Relaxed surfaces of ZrMoMn (Cmcm)

Miller indices refer to the conventional cell with roughly a = 5.3 Å, b = 9.1 Å, c = 8.4 Å. A slab's termination, or an adsorbate's site, needn't be the most stable one. Unless it was free, the lattice is the bulk crystal's, which may come from another functional.

A (110) slab (24 Mn, 24 Mo and 24 Zr atoms), relaxed in r2SCAN:
72
Lattice="8.4561 0 0 0 10.4901 0 0 0 27.3478" pbc="T T F"
Mn 6.342 5.141 7.407
Mn 6.342 10.386 7.407
Zr 4.723 2.654 7.657
Zr 7.961 2.654 7.657
Zr 4.723 7.899 7.657
Zr 7.961 7.899 7.657
Mo 2.114 4.038 8.306
Mo 2.114 9.283 8.306
Mn 2.114 1.487 8.426
Mn 2.114 6.732 8.426
Mo 0.021 0 9.058
Mo 4.207 0 9.058
Mo 0.021 5.245 9.058
Mo 4.207 5.245 9.058
Mo 6.342 1.287 9.776
Mn 6.342 3.851 9.817
Mo 6.342 6.532 9.776
Mn 6.342 9.096 9.817
Zr 0.523 2.63 10.612
Zr 3.705 2.63 10.612
Zr 0.523 7.875 10.612
Zr 3.705 7.875 10.612
Mn 2.114 5.225 10.679
Mn 2.114 10.47 10.679
Mn 6.342 2.531 12.078
Zr 4.756 5.184 12.134
Zr 7.928 5.184 12.134
Mn 6.342 7.776 12.078
Zr 4.756 10.429 12.134
Zr 7.928 10.429 12.134
Mo 2.114 1.252 12.933
Mn 2.114 3.921 12.934
Mo 2.114 6.497 12.933
Mn 2.114 9.166 12.934
Mo 0 2.531 13.674
Mo 4.228 2.531 13.674
Mo 0 7.776 13.674
Mo 4.228 7.776 13.674
Mn 6.342 1.142 14.413
Mo 6.342 3.81 14.415
Mn 6.342 6.387 14.413
Mo 6.342 9.055 14.415
Zr 0.528 5.123 15.214
Zr 3.7 5.123 15.214
Zr 0.528 10.368 15.214
Zr 3.7 10.368 15.214
Mn 2.114 2.532 15.27
Mn 2.114 7.777 15.27
Zr 4.751 2.432 16.736
Zr 7.933 2.432 16.736
Mn 6.342 5.082 16.669
Zr 4.751 7.677 16.736
Zr 7.933 7.677 16.736
Mn 6.342 10.327 16.669
Mn 2.114 1.212 17.531
Mn 2.114 6.457 17.531
Mo 2.114 3.775 17.572
Mo 2.114 9.02 17.572
Mo 4.249 5.062 18.29
Mo 8.435 5.062 18.29
Mo 4.249 10.307 18.29
Mo 8.435 10.307 18.29
Mn 6.342 3.575 18.922
Mn 6.342 8.82 18.922
Mo 6.342 1.025 19.042
Mo 6.342 6.27 19.042
Zr 0.495 2.409 19.691
Zr 3.733 2.409 19.691
Zr 0.495 7.654 19.691
Zr 3.733 7.654 19.691
Mn 2.114 5.167 19.94
Mn 2.114 10.412 19.94

A (010) slab (16 Mn, 16 Mo and 16 Zr atoms, net moment 3.9 μB), relaxed in r2SCAN:
48
Lattice="5.3355 0 0 0 8.4561 0 0 0 31.5419" pbc="T T F"
Zr 2.668 0.637 7.622
Mo 0 2.114 7.569
Zr 2.668 3.592 7.622
Mn 1.379 6.342 8.12
Mn 3.956 6.342 8.12
Mo 0 0.036 8.966
Mo 0 4.192 8.966
Mn 1.359 2.114 9.859
Mn 3.977 2.114 9.859
Mo 0 6.342 10.43
Zr 2.668 4.735 10.469
Zr 2.668 7.949 10.469
Zr 0 0.524 12.009
Zr 0 3.704 12.009
Mo 2.668 2.114 12.056
Mn 1.304 6.342 12.686
Mn 4.032 6.342 12.686
Mo 2.668 4.235 13.513
Mo 2.668 8.449 13.513
Mn 1.308 2.114 14.329
Mn 4.027 2.114 14.329
Zr 0 4.749 15.005
Mo 2.668 6.342 14.991
Zr 0 7.935 15.005
Zr 2.668 0.521 16.537
Zr 2.668 3.707 16.537
Mo 0 2.114 16.551
Mn 1.36 6.342 17.212
Mn 3.976 6.342 17.212
Mo 0 0.007 18.029
Mo 0 4.221 18.029
Mn 1.364 2.114 18.856
Mn 3.971 2.114 18.856
Zr 2.668 4.752 19.533
Mo 0 6.342 19.486
Zr 2.668 7.932 19.533
Zr 0 0.507 21.072
Mo 2.668 2.114 21.112
Zr 0 3.721 21.072
Mn 1.309 6.342 21.683
Mn 4.026 6.342 21.683
Mo 2.668 4.264 22.576
Mo 2.668 8.421 22.576
Mn 1.289 2.114 23.422
Mn 4.047 2.114 23.422
Zr 0 4.865 23.92
Zr 0 7.82 23.92
Mo 2.668 6.342 23.973

A (001) slab (16 Mn, 16 Mo and 16 Zr atoms, net moment 4.5 μB), relaxed in r2SCAN:
48
Lattice="5.3355 0 0 0 9.0319 0 0 0 31.9122" pbc="T T F"
Mo 2.668 4.316 7.797
Zr 2.668 1.439 8.191
Zr 0 5.698 8.189
Mo 2.668 5.989 9.541
Mn 1.355 8.242 9.529
Mn 3.98 8.242 9.529
Mo 0 1.513 9.615
Mn 1.305 3.633 9.672
Mn 4.03 3.633 9.672
Zr 2.668 1.495 11.222
Zr 0 6.008 11.182
Mo 0 0.008 11.686
Mo 2.668 4.522 11.738
Zr 2.668 7.532 12.247
Zr 0 3.03 12.287
Mn 1.355 0.814 13.837
Mn 3.981 0.814 13.837
Mn 1.31 5.341 13.839
Mn 4.026 5.341 13.839
Mo 0 7.553 13.82
Mo 2.668 3.038 13.862
Zr 0 3.023 15.445
Zr 2.668 7.534 15.429
Mo 0 9.026 15.946
Mo 2.668 4.522 15.966
Zr 2.668 1.493 16.468
Zr 0 6.013 16.483
Mo 0 1.478 18.05
Mn 1.313 3.702 18.075
Mn 4.023 3.702 18.075
Mo 2.668 5.994 18.092
Mn 1.358 8.207 18.073
Mn 3.977 8.207 18.073
Zr 2.668 1.486 19.625
Zr 0 6.016 19.665
Mo 2.668 4.508 20.227
Mo 0 9.026 20.174
Zr 0 3.021 20.69
Zr 2.668 7.54 20.73
Mn 1.363 0.883 22.24
Mn 3.973 0.883 22.24
Mo 2.668 3.003 22.297
Mn 1.312 5.305 22.383
Mn 4.023 5.305 22.383
Mo 0 7.558 22.371
Zr 0 3.077 23.721
Zr 2.668 7.85 23.723
Mo 0 0.2 24.115

A (112) slab (32 Mn, 32 Mo and 32 Zr atoms), relaxed in r2SCAN:
96
Lattice="10.4901 0 0 5.0626 12.4867 0 0 0 27.1803" pbc="T T F"
Zr 7.695 11.755 7.691
Zr 12.94 11.755 7.691
Mn 3.844 2.007 7.86
Mn 9.089 2.007 7.86
Mo 1.26 1.84 8.031
Mo 6.505 1.84 8.031
Zr 5.22 4.745 8.387
Zr 10.465 4.745 8.387
Mn 7.784 8.754 8.388
Mn 13.029 8.754 8.388
Mo 0.058 0.039 8.928
Mo 5.303 0.039 8.928
Mo 2.608 6.251 8.987
Mo 7.853 6.251 8.987
Mn 2.478 3.63 9.435
Mn 7.723 3.63 9.435
Zr 5.122 7.72 9.537
Zr 10.368 7.72 9.537
Mo 9.06 10.496 9.883
Mo 14.305 10.496 9.883
Mn 6.496 10.542 10.01
Mn 11.741 10.542 10.01
Zr 2.628 0.764 10.402
Zr 7.873 0.764 10.402
Zr 5.199 2.601 10.619
Zr 10.444 2.601 10.619
Mo 3.806 5.361 10.985
Mn 6.382 5.372 10.976
Mo 9.051 5.361 10.985
Mn 11.627 5.372 10.976
Zr 7.686 8.115 11.344
Zr 12.931 8.115 11.344
Mn 5.072 12.227 11.57
Mn 10.317 12.227 11.57
Mo 5.031 9.634 11.969
Mo 10.276 9.634 11.969
Mo 2.53 3.376 12.067
Mo 7.775 3.376 12.067
Mn 5.055 7.045 12.482
Mn 10.3 7.045 12.482
Zr 7.663 11.103 12.692
Zr 12.908 11.103 12.692
Mo 1.265 1.396 13.108
Mn 3.93 1.385 13.122
Mo 6.51 1.396 13.108
Mn 9.175 1.385 13.122
Zr 5.133 4.159 13.464
Zr 10.378 4.159 13.464
Zr 2.461 5.981 13.717
Zr 7.706 5.981 13.717
Mo 6.329 8.744 14.072
Mo 11.574 8.744 14.072
Mn 3.664 8.755 14.058
Mn 8.909 8.755 14.058
Zr 4.994 11.524 14.488
Zr 10.239 11.524 14.488
Mn 2.539 3.095 14.699
Mn 7.784 3.095 14.699
Mo 5.064 6.765 15.113
Mo 10.309 6.765 15.113
Mo 2.563 0.507 15.211
Mo 7.808 0.507 15.211
Mn 7.584 10.4 15.61
Mn 12.829 10.4 15.61
Zr 5.153 2.025 15.836
Zr 10.398 2.025 15.836
Mo 3.788 4.779 16.195
Mn 6.457 4.769 16.204
Mo 9.033 4.779 16.195
Mn 11.702 4.769 16.204
Zr 7.64 7.54 16.561
Zr 12.885 7.54 16.561
Zr 4.966 9.376 16.778
Zr 10.211 9.376 16.778
Mn 6.16 12.085 17.17
Mn 11.406 12.085 17.17
Mo 8.842 12.131 17.297
Mo 14.087 12.131 17.297
Zr 2.471 2.42 17.643
Zr 7.717 2.42 17.643
Mn 5.116 6.51 17.745
Mn 10.361 6.51 17.745
Mo 4.986 3.89 18.193
Mo 10.231 3.89 18.193
Mo 7.536 10.101 18.252
Mo 12.781 10.101 18.252
Mn 5.055 1.386 18.793
Mn 10.3 1.386 18.793
Zr 2.374 5.395 18.793
Zr 7.619 5.395 18.793
Mo 6.334 8.3 19.149
Mo 11.579 8.3 19.149
Mn 3.75 8.133 19.32
Mn 8.995 8.133 19.32
Zr 4.961 10.872 19.49
Zr 10.207 10.872 19.49

A (011) slab (16 Mn, 16 Mo and 16 Zr atoms, net moment 5.9 μB), relaxed in r2SCAN:
48
Lattice="5.3355 0 0 0 12.3726 0 0 0 27.0673" pbc="T T F"
Zr 0 1.293 7.772
Mn 1.357 10.751 7.938
Mn 3.979 10.751 7.938
Mo 0 4.288 8.425
Zr 2.668 8.046 8.379
Mo 2.668 0.425 8.899
Mo 0 6.482 8.907
Mo 0 9.11 9.435
Zr 2.668 5.145 9.564
Mn 1.287 2.508 9.894
Mn 4.048 2.508 9.894
Zr 0 12.094 10.305
Zr 2.668 10.2 10.591
Mn 1.37 7.431 10.986
Mn 3.966 7.431 10.986
Mo 2.668 0.774 11.441
Zr 0 4.771 11.378
Mo 2.668 3.299 12.004
Mo 0 9.472 11.962
Zr 0 1.861 12.639
Mo 2.668 5.828 12.556
Mn 1.356 11.517 12.955
Mn 3.98 11.517 12.955
Zr 2.668 8.747 13.382
Zr 0 6.922 13.685
Mn 1.312 4.152 14.112
Mn 4.024 4.152 14.112
Zr 2.668 1.435 14.428
Mo 0 9.841 14.511
Mo 2.668 6.197 15.105
Mo 0 12.37 15.063
Mo 0 2.523 15.627
Zr 2.668 10.899 15.689
Mn 1.298 8.238 16.081
Mn 4.037 8.238 16.081
Zr 0 5.469 16.476
Zr 2.668 3.575 16.762
Mn 1.38 0.789 17.173
Mn 3.955 0.789 17.173
Zr 0 10.524 17.503
Mo 2.668 6.559 17.633
Mo 0 2.872 18.168
Mo 2.668 9.187 18.161
Mo 2.668 11.381 18.643
Zr 0 7.623 18.688
Mn 1.311 4.918 19.129
Mn 4.025 4.918 19.129
Zr 2.668 2.004 19.296

A (021) slab (24 Mn, 24 Mo and 24 Zr atoms, net moment 1.2 μB), relaxed in r2SCAN:
72
Lattice="5.3355 0 0 0 19.1728 0 0 0 27.5245" pbc="T T F"
Mn 1.359 15.198 7.582
Mn 3.976 15.198 7.582
Mn 1.334 0.703 8.03
Mn 4.002 0.703 8.03
Mo 2.668 17.49 7.995
Zr 0 3.43 8.816
Zr 2.668 12.794 8.837
Zr 0 17.313 9.276
Mo 2.668 4.872 9.477
Zr 2.668 7.728 9.451
Mo 0 14.111 9.467
Mo 2.668 2.254 9.699
Mo 0 11.533 9.803
Mo 2.668 18.711 10.082
Mo 0 9.18 10.169
Zr 2.668 15.612 10.209
Zr 0 6.124 10.296
Zr 0 1.012 10.781
Zr 2.668 10.512 10.964
Mn 1.308 3.621 11.468
Mn 4.028 3.621 11.468
Mn 1.36 13.119 11.504
Mn 3.975 13.119 11.504
Mo 0 15.385 11.74
Mo 2.668 5.871 11.756
Mn 1.346 17.668 11.982
Mn 3.989 17.668 11.982
Mn 1.306 8.118 12.096
Mn 4.029 8.118 12.096
Zr 2.668 1.181 12.615
Zr 0 10.74 12.764
Zr 2.668 15.194 13.316
Mo 0 2.544 13.411
Zr 0 5.623 13.373
Mo 2.668 12.148 13.512
Mo 0 0.003 13.685
Mo 2.668 9.583 13.84
Mo 0 16.611 14.012
Mo 2.668 7.042 14.113
Zr 2.668 3.963 14.152
Zr 0 13.565 14.209
Zr 2.668 18.019 14.761
Zr 0 8.405 14.91
Mn 1.362 1.468 15.429
Mn 3.974 1.468 15.429
Mn 1.322 11.091 15.542
Mn 4.014 11.091 15.542
Mo 0 3.716 15.768
Mo 2.668 13.374 15.785
Mn 1.307 15.64 16.021
Mn 4.028 15.64 16.021
Mn 1.36 5.965 16.057
Mn 3.976 5.965 16.057
Zr 0 18.248 16.561
Zr 2.668 8.575 16.743
Zr 2.668 3.462 17.228
Zr 0 13.147 17.316
Mo 2.668 0.406 17.355
Mo 0 10.048 17.442
Mo 2.668 17.226 17.721
Mo 0 7.332 17.826
Mo 0 4.715 18.047
Zr 0 1.859 18.074
Mo 2.668 14.648 18.058
Zr 2.668 11.446 18.248
Zr 2.668 6.156 18.709
Zr 0 15.965 18.688
Mn 1.334 8.883 19.495
Mn 4.001 8.883 19.495
Mo 0 11.269 19.529
Mn 1.308 13.562 19.943
Mn 4.027 13.562 19.943

A (130) slab (32 Mn, 32 Mo and 32 Zr atoms), relaxed in r2SCAN:
96
Lattice="8.4561 0 0 0 18.3788 0 0 0 25.6029" pbc="T T F"
Mn 6.342 0.761 7.454
Mn 6.342 9.95 7.454
Mo 6.342 5.14 7.897
Mo 6.342 14.33 7.897
Mn 6.342 7.545 8.834
Mn 6.342 16.735 8.834
Mn 2.114 1.514 8.901
Zr 4.724 3.022 8.906
Zr 7.96 3.022 8.906
Mn 2.114 10.704 8.901
Zr 4.724 12.211 8.906
Zr 7.96 12.211 8.906
Zr 0.481 6.119 8.969
Zr 3.747 6.119 8.969
Mo 4.245 9.166 9.039
Mo 8.439 9.166 9.039
Zr 0.481 15.309 8.969
Zr 3.747 15.309 8.969
Mo 4.245 18.356 9.039
Mo 8.439 18.356 9.039
Mo 2.114 3.826 10.068
Mn 6.342 5.271 10.139
Mo 2.114 13.016 10.068
Mn 6.342 14.461 10.139
Mo 6.342 0.769 10.185
Mn 2.114 8.375 10.211
Mo 6.342 9.959 10.185
Mn 2.114 17.564 10.211
Zr 0.52 1.481 11.506
Zr 3.708 1.481 11.506
Mn 6.342 2.981 11.49
Mo 0.01 4.526 11.474
Mo 4.218 4.526 11.474
Mn 2.114 6.111 11.47
Zr 4.75 7.606 11.497
Zr 7.934 7.606 11.497
Zr 0.52 10.67 11.506
Zr 3.708 10.67 11.506
Mn 6.342 12.171 11.49
Mo 0.01 13.716 11.474
Mo 4.218 13.716 11.474
Mn 2.114 15.3 11.47
Zr 4.75 16.795 11.497
Zr 7.934 16.795 11.497
Mn 6.342 0.683 12.785
Mn 2.114 3.756 12.818
Mo 6.342 5.297 12.792
Mo 2.114 8.331 12.811
Mn 6.342 9.872 12.785
Mn 2.114 12.945 12.818
Mo 6.342 14.487 12.792
Mo 2.114 17.52 12.811
Mn 2.114 1.457 14.113
Zr 4.748 2.958 14.097
Zr 7.936 2.958 14.097
Zr 0.522 6.022 14.106
Zr 3.706 6.022 14.106
Mn 6.342 7.517 14.132
Mo 4.238 9.102 14.129
Mo 8.446 9.102 14.129
Mn 2.114 10.647 14.113
Zr 4.748 12.147 14.097
Zr 7.936 12.147 14.097
Zr 0.522 15.211 14.106
Zr 3.706 15.211 14.106
Mn 6.342 16.706 14.132
Mo 4.238 18.291 14.129
Mo 8.446 18.291 14.129
Mo 2.114 3.669 15.418
Mn 6.342 5.253 15.392
Mo 2.114 12.859 15.418
Mn 6.342 14.442 15.392
Mo 6.342 0.612 15.535
Mn 2.114 8.357 15.464
Mo 6.342 9.802 15.535
Mn 2.114 17.546 15.464
Mo 0.017 4.462 16.564
Mo 4.211 4.462 16.564
Zr 4.709 7.509 16.634
Zr 7.975 7.509 16.634
Mo 0.017 13.651 16.564
Mo 4.211 13.651 16.564
Zr 4.709 16.698 16.634
Zr 7.975 16.698 16.634
Zr 0.496 1.417 16.697
Zr 3.732 1.417 16.697
Mn 6.342 2.924 16.702
Zr 0.496 10.606 16.697
Zr 3.732 10.606 16.697
Mn 6.342 12.114 16.702
Mn 2.114 6.082 16.769
Mn 2.114 15.272 16.769
Mo 2.114 8.487 17.706
Mo 2.114 17.677 17.706
Mn 2.114 3.677 18.149
Mn 2.114 12.867 18.149

A (101) slab (24 Mn, 24 Mo and 24 Zr atoms, net moment 1.7 μB), relaxed in r2SCAN:
72
Lattice="9.0319 0 0 0 9.9986 0 0 0 28.537" pbc="T T F"
Mo 3.139 6.629 7.661
Zr 6.062 0.415 8.461
Mn 3.568 2.43 8.532
Zr 7.472 5.462 8.451
Mn 8.289 2.476 8.617
Mo 4.474 5.05 8.605
Mn 0.884 7.435 8.617
Mn 5.24 7.543 8.728
Mo 9.014 9.956 8.741
Zr 1.527 4.604 8.992
Zr 3.005 9.444 8.963
Mo 5.969 3.188 9.69
Mo 7.542 8.19 9.77
Zr 1.49 1.857 10.602
Zr 3.019 6.868 10.647
Mo 4.538 1.441 10.812
Mn 8.204 3.925 10.837
Mn 3.698 3.957 10.874
Mo 9.006 6.434 10.895
Mn 5.319 8.931 10.89
Mn 0.816 8.963 10.907
Zr 7.55 0.968 11.158
Zr 5.997 5.969 11.168
Mo 1.477 4.634 12.025
Mo 3.032 9.648 12.009
Zr 6.011 3.291 12.848
Zr 7.529 8.285 12.861
Mn 0.815 0.34 13.122
Mo 9.029 2.851 13.13
Mn 3.7 5.333 13.137
Mn 5.318 0.384 13.156
Mn 8.216 5.356 13.17
Mo 4.523 7.858 13.159
Zr 3.026 2.409 13.404
Zr 1.493 7.402 13.44
Mo 7.546 1.069 14.263
Mo 6.002 6.049 14.274
Zr 1.49 4.709 15.133
Zr 3.023 9.714 15.097
Mn 0.815 1.785 15.4
Mn 5.332 1.762 15.367
Mo 4.519 4.266 15.407
Mn 8.23 6.734 15.381
Mn 3.701 6.778 15.415
Mo 9.025 9.258 15.378
Zr 7.537 3.827 15.689
Zr 6.018 8.831 15.676
Mo 3.039 2.484 16.512
Mo 1.484 7.468 16.528
Zr 7.551 1.149 17.369
Zr 5.997 6.149 17.379
Mo 4.542 0.683 17.642
Mn 3.7 8.153 17.63
Mn 8.228 8.185 17.647
Mn 0.818 3.161 17.663
Mn 5.344 3.193 17.7
Mo 9.01 5.677 17.725
Zr 1.497 0.25 17.89
Zr 3.026 5.26 17.935
Mo 7.579 3.93 18.847
Mo 6.006 8.927 18.767
Zr 2.989 2.514 19.545
Zr 1.51 7.673 19.574
Mo 4.534 7.16 19.796
Mn 8.308 9.573 19.809
Mo 0.042 2.068 19.932
Mn 5.259 4.642 19.92
Mn 3.632 9.681 19.92
Mn 0.948 4.688 20.005
Zr 6.076 1.656 20.086
Zr 7.486 6.703 20.076
Mo 1.377 0.489 20.876
